Relaxed structures: P-3m1 BaMg2Bi2(0001) on P-3m1 SnSe2(0001)

4 cells of BaMg2Bi2(0001) on 7 of SnSe2(0001), with [2-1-10] along [5-4-10]; the film is strained by +4.4% and +4.4% in the plane and −2.9% along its normal. The learned potential PET-MAD placed the film on the substrate, for up to three pairs of terminations. DFT then relaxed up to 6 Å on each side of the interface, with the rest of the substrate held and the rest of the film rigid, and the same atoms of each slab alone.

The interface (12 Ba, 24 Bi, 24 Mg, 56 Se and 28 Sn atoms), relaxed in r2SCAN+rVV10:
144
Lattice="-1.9172 9.9623 0 -7.669 -6.6416 0 0 0 60.48" pbc="T T F"
Se -7.662 -2.209 7.363
Se -3.827 -2.209 7.363
Se -5.744 1.112 7.363
Se -1.91 1.112 7.363
Se -7.661 4.433 7.363
Se -3.827 4.433 7.363
Se -1.91 7.754 7.363
Sn -5.744 -3.318 8.931
Sn -7.661 0.003 8.931
Sn -3.827 0.003 8.931
Sn -9.578 3.324 8.931
Sn -5.744 3.324 8.931
Sn -1.909 3.324 8.931
Sn -3.827 6.645 8.931
Se -7.664 -4.425 10.505
Se -5.747 -1.104 10.505
Se -1.912 -1.104 10.505
Se -7.664 2.217 10.505
Se -3.83 2.217 10.505
Se -5.747 5.537 10.505
Se -1.912 5.537 10.505
Se -7.669 -2.214 13.538
Se -3.834 -2.214 13.538
Se -5.752 1.107 13.538
Se -1.917 1.107 13.538
Se -7.669 4.428 13.538
Se -3.834 4.428 13.538
Se -1.917 7.749 13.538
Sn -5.752 -3.321 15.113
Sn -7.669 0 15.113
Sn -3.834 0 15.113
Sn 0 0 15.113
Sn -5.752 3.321 15.113
Sn -1.917 3.321 15.113
Sn -3.834 6.642 15.113
Se -7.669 -4.428 16.689
Se -5.752 -1.107 16.689
Se -1.917 -1.107 16.689
Se -7.669 2.214 16.689
Se -3.834 2.214 16.689
Se -5.752 5.535 16.689
Se -1.917 5.535 16.689
Se -7.669 -2.214 19.758
Se -3.834 -2.214 19.758
Se -5.752 1.107 19.758
Se -1.917 1.107 19.758
Se -7.669 4.428 19.758
Se -3.834 4.428 19.758
Se -1.917 7.749 19.758
Sn -5.752 -3.321 21.333
Sn -7.669 0 21.333
Sn -3.834 0 21.333
Sn 0 0 21.333
Sn -5.752 3.321 21.333
Sn -1.917 3.321 21.333
Sn -3.834 6.642 21.333
Se -7.669 -4.428 22.909
Se -5.752 -1.107 22.909
Se -1.917 -1.107 22.909
Se -7.669 2.214 22.909
Se -3.834 2.214 22.909
Se -5.752 5.535 22.909
Se -1.917 5.535 22.909
Se -7.721 -2.254 25.865
Se -3.781 -2.251 25.872
Se -5.739 1.158 25.866
Se -1.848 1.176 25.998
Se -7.63 4.33 25.983
Se -3.822 4.426 25.956
Se -2.017 7.758 25.99
Sn -5.758 -3.296 27.383
Sn -7.64 -0.013 27.38
Sn -3.853 -0.018 27.378
Sn -9.578 3.317 27.557
Sn -5.686 3.324 27.555
Sn -1.939 3.375 27.58
Sn -3.863 6.588 27.568
Se -5.748 -1.098 29.011
Se -7.551 -4.37 29.132
Se -2.03 -1.034 29.115
Se -7.66 2.102 29.12
Se -3.871 2.234 29.195
Se -1.919 5.509 29.216
Se -5.713 5.553 29.203
Mg -3.817 4.443 31.149
Mg -6.691 -3.918 31.603
Mg -2.78 -0.512 31.606
Mg -7.687 1.172 31.605
Bi -1.907 2.254 32.341
Bi -2.851 7.19 32.344
Bi -5.719 -1.083 32.374
Bi -6.661 3.902 32.358
Ba -7.641 -6.617 34.427
Ba -8.621 -1.648 34.419
Ba -4.761 1.713 34.424
Ba -5.7 6.651 34.421
Bi -6.682 -3.852 36.538
Bi -2.847 -0.532 36.538
Bi -7.641 1.129 36.538
Bi -3.806 4.45 36.538
Mg -5.722 -1.086 37.409
Mg -1.888 2.235 37.409
Mg -6.681 3.896 37.409
Mg -2.846 7.216 37.409
Mg -6.679 -3.853 39.456
Mg -2.844 -0.532 39.456
Mg -7.637 1.129 39.456
Mg -3.803 4.449 39.456
Bi -5.723 -1.084 40.327
Bi -1.888 2.236 40.327
Bi -6.681 3.897 40.327
Bi -2.847 7.218 40.327
Ba -8.598 -1.639 42.439
Ba -4.764 1.681 42.439
Ba -9.557 3.342 42.439
Ba -5.722 6.662 42.439
Bi -6.682 -3.852 44.547
Bi -2.847 -0.532 44.547
Bi -7.641 1.129 44.547
Bi -3.806 4.45 44.547
Mg -5.722 -1.086 45.418
Mg -1.888 2.235 45.418
Mg -6.681 3.896 45.418
Mg -2.846 7.216 45.418
Mg -6.679 -3.853 47.465
Mg -2.844 -0.532 47.465
Mg -7.637 1.129 47.465
Mg -3.803 4.449 47.465
Bi -5.723 -1.084 48.337
Bi -1.888 2.236 48.337
Bi -6.681 3.897 48.337
Bi -2.847 7.218 48.337
Ba -8.594 -1.637 50.47
Ba -4.76 1.684 50.47
Ba -9.553 3.345 50.47
Ba -5.718 6.665 50.47
Bi -6.68 -3.853 52.676
Bi -2.846 -0.533 52.676
Bi -7.639 1.128 52.676
Bi -3.804 4.449 52.676
Mg -5.725 -1.084 53.117
Mg -1.89 2.237 53.117
Mg -6.684 3.898 53.117
Mg -2.849 7.218 53.117

The strained slab of P-3m1 BaMg2Bi2(0001) alone (12 Ba, 24 Bi and 24 Mg atoms), relaxed in r2SCAN+rVV10:
60
Lattice="-1.9172 9.9623 0 -7.669 -6.6416 0 0 0 34.56" pbc="T T F"
Mg -6.682 -3.846 6.559
Mg -2.847 -0.525 6.559
Mg -7.64 1.135 6.56
Mg -3.806 4.455 6.56
Bi -5.723 -1.08 7.04
Bi -1.889 2.241 7.041
Bi -6.682 3.902 7.041
Bi -2.848 7.222 7.039
Ba -7.637 -6.61 9.281
Ba -3.803 -3.289 9.283
Ba -8.596 -1.629 9.283
Ba -4.762 1.691 9.283
Bi -6.677 -3.843 11.381
Bi -2.842 -0.522 11.381
Bi -7.635 1.139 11.381
Bi -3.801 4.459 11.381
Mg -5.717 -1.076 12.251
Mg -1.883 2.245 12.251
Mg -6.676 3.905 12.251
Mg -2.841 7.226 12.251
Mg -6.673 -3.843 14.298
Mg -2.839 -0.522 14.298
Mg -7.632 1.138 14.298
Mg -3.798 4.459 14.298
Bi -5.718 -1.075 15.17
Bi -1.883 2.246 15.17
Bi -6.676 3.907 15.17
Bi -2.842 7.227 15.17
Ba -7.634 -6.611 17.282
Ba -3.8 -3.29 17.282
Ba -8.593 -1.63 17.282
Ba -4.758 1.691 17.282
Bi -6.677 -3.843 19.39
Bi -2.842 -0.522 19.39
Bi -7.635 1.139 19.39
Bi -3.801 4.459 19.39
Mg -5.717 -1.076 20.261
Mg -1.883 2.245 20.261
Mg -6.676 3.905 20.261
Mg -2.841 7.226 20.261
Mg -6.673 -3.843 22.307
Mg -2.839 -0.522 22.307
Mg -7.632 1.138 22.307
Mg -3.798 4.459 22.307
Bi -5.718 -1.075 23.179
Bi -1.883 2.246 23.179
Bi -6.676 3.907 23.179
Bi -2.842 7.227 23.179
Ba -7.63 -6.608 25.313
Ba -3.796 -3.287 25.313
Ba -8.589 -1.627 25.313
Ba -4.755 1.694 25.313
Bi -6.675 -3.844 27.518
Bi -2.841 -0.523 27.518
Bi -7.634 1.138 27.518
Bi -3.799 4.458 27.518
Mg -5.72 -1.074 27.959
Mg -1.885 2.247 27.959
Mg -6.678 3.907 27.959
Mg -2.844 7.228 27.959
